Relaxed surfaces of Cu2SiTe3 (Cc)

Miller indices refer to the conventional cell with roughly a = 7.2 Å, b = 12.7 Å, c = 7.2 Å, beta = 108.6°. A slab's termination, or an adsorbate's site, needn't be the most stable one. Unless it was free, the lattice is the bulk crystal's, which may come from another functional.

A (110) slab (8 Cu, 4 Si and 12 Te atoms), relaxed in r2SCAN with the first 8 atoms held:
24
Lattice="7.2456 0 0 -1.1742 7.165 0 0 0 25.6135" pbc="T T F"
Cu 6.175 3.795 11.185
Te 0.103 1.533 11.458
Cu 2.552 1.894 12.115
Te 2.552 6.821 12.476
Cu 6.175 0.011 13.137
Te 6.227 4.953 13.459
Cu 1.378 5.36 14.223
Te 2.633 3.122 14.41
Te 1.147 1.566 7.211
Te 3.806 6.913 8.336
Cu 3.373 1.658 8.54
Cu 1.888 3.565 8.592
Si 0.126 0.438 9.202
Te 0.131 5.246 9.436
Si 2.572 5.646 10.261
Te 3.769 3.377 10.409
Te 6.322 1.338 15.333
Si 5.067 3.61 15.278
Si 1.495 1.754 16.357
Te 1.427 6.638 16.469
Cu 3.911 6.75 16.581
Cu 0.169 4.731 17.503
Te 4.908 4.655 17.51
Te 1.412 2.812 18.509

A (101) slab (20 Cu, 10 Si and 30 Te atoms), relaxed in r2SCAN with the first 12 atoms held:
60
Lattice="11.7797 0 0 0 12.595 0 0 0 22.8439" pbc="T T F"
Cu 5.966 7.369 11.334
Cu 0.076 11.524 11.334
Te 1.468 1.068 11.404
Te 7.461 1.056 11.398
Cu 5.915 3.112 11.406
Cu 0.025 3.186 11.406
Te 1.571 5.241 11.398
Te 7.357 5.23 11.404
Te 1.526 9.417 11.412
Te 7.416 9.475 11.412
Si 0.064 7.368 11.51
Si 5.954 11.525 11.51
Te 7.69 1.227 6.737
Te 1.8 5.071 6.737
Te 1.504 9.276 6.847
Te 7.394 9.616 6.847
Te 1.629 0.868 7.422
Te 7.519 5.429 7.422
Cu 6.44 3.071 7.798
Cu 0.55 3.226 7.798
Cu 0.698 7.032 7.766
Cu 6.587 11.86 7.766
Si 6.689 7.757 8.322
Si 0.8 11.135 8.322
Cu 8.671 0.958 9.048
Cu 2.781 5.34 9.048
Cu 8.597 9.186 9.105
Cu 2.707 9.706 9.105
Te 10.345 2.986 9.317
Te 4.455 3.311 9.317
Te 10.452 7.259 9.295
Te 4.354 7.555 9.25
Te 10.244 11.338 9.25
Te 4.562 11.634 9.295
Si 3.11 1.199 9.46
Si 9 5.099 9.46
Te 4.341 2.922 13.488
Te 10.231 3.375 13.488
Te 4.603 7.193 13.48
Te 10.349 7.518 13.533
Te 4.46 11.375 13.533
Te 10.493 11.7 13.48
Si 8.926 1.178 13.607
Si 3.036 5.119 13.607
Cu 2.93 9.235 13.572
Cu 8.82 9.658 13.572
Cu 2.66 0.851 13.717
Cu 8.55 5.447 13.717
Si 6.869 6.861 14.737
Cu 0.852 7.772 14.687
Cu 6.742 11.121 14.687
Si 0.979 12.032 14.737
Cu 6.298 2.962 15.025
Cu 0.408 3.335 15.025
Te 7.536 0.803 15.61
Te 1.647 5.494 15.61
Te 7.612 9.016 15.761
Te 1.722 9.876 15.761
Te 1.578 1.391 16.078
Te 7.468 4.906 16.078

A (100) slab (12 Cu, 6 Si and 18 Te atoms), relaxed in r2SCAN with the first 18 atoms held:
36
Lattice="7.2456 0 0 0 12.595 0 0 0 24.5121" pbc="T T F"
Cu 6.075 1.071 10.397
Cu 2.452 11.524 10.397
Cu 2.452 3.186 10.485
Si 6.167 5.227 10.547
Si 2.544 7.368 10.547
Cu 6.075 9.409 10.485
Te 6.155 1.056 12.999
Te 2.504 3.12 13.036
Te 6.127 9.475 13.036
Te 2.533 11.539 12.999
Te 6.074 5.23 13.064
Te 2.452 7.365 13.064
Cu 1.278 5.226 13.814
Cu 4.901 7.369 13.814
Cu 4.9 3.112 13.903
Cu 1.277 9.483 13.903
Si 1.37 1.07 13.965
Si 4.992 11.525 13.965
Si 5.885 0.797 8.118
Te 3.613 1.029 9.513
Te 0.052 3.211 9.478
Te 3.628 9.38 9.531
Te 7.236 11.493 9.479
Te 3.741 5.264 9.579
Te 0.12 7.319 9.572
Cu 3.999 8.876 15.817
Cu 0.215 10.961 15.877
Si 0.338 6.761 16.002
Te 1.279 0.668 16.443
Te 5.148 6.722 16.402
Te 4.971 11.19 16.442
Cu 3.807 0.842 16.486
Cu 0.153 2.944 16.509
Te 4.942 3.02 16.494
Te 1.773 4.839 16.465
Te 1.546 8.924 16.521
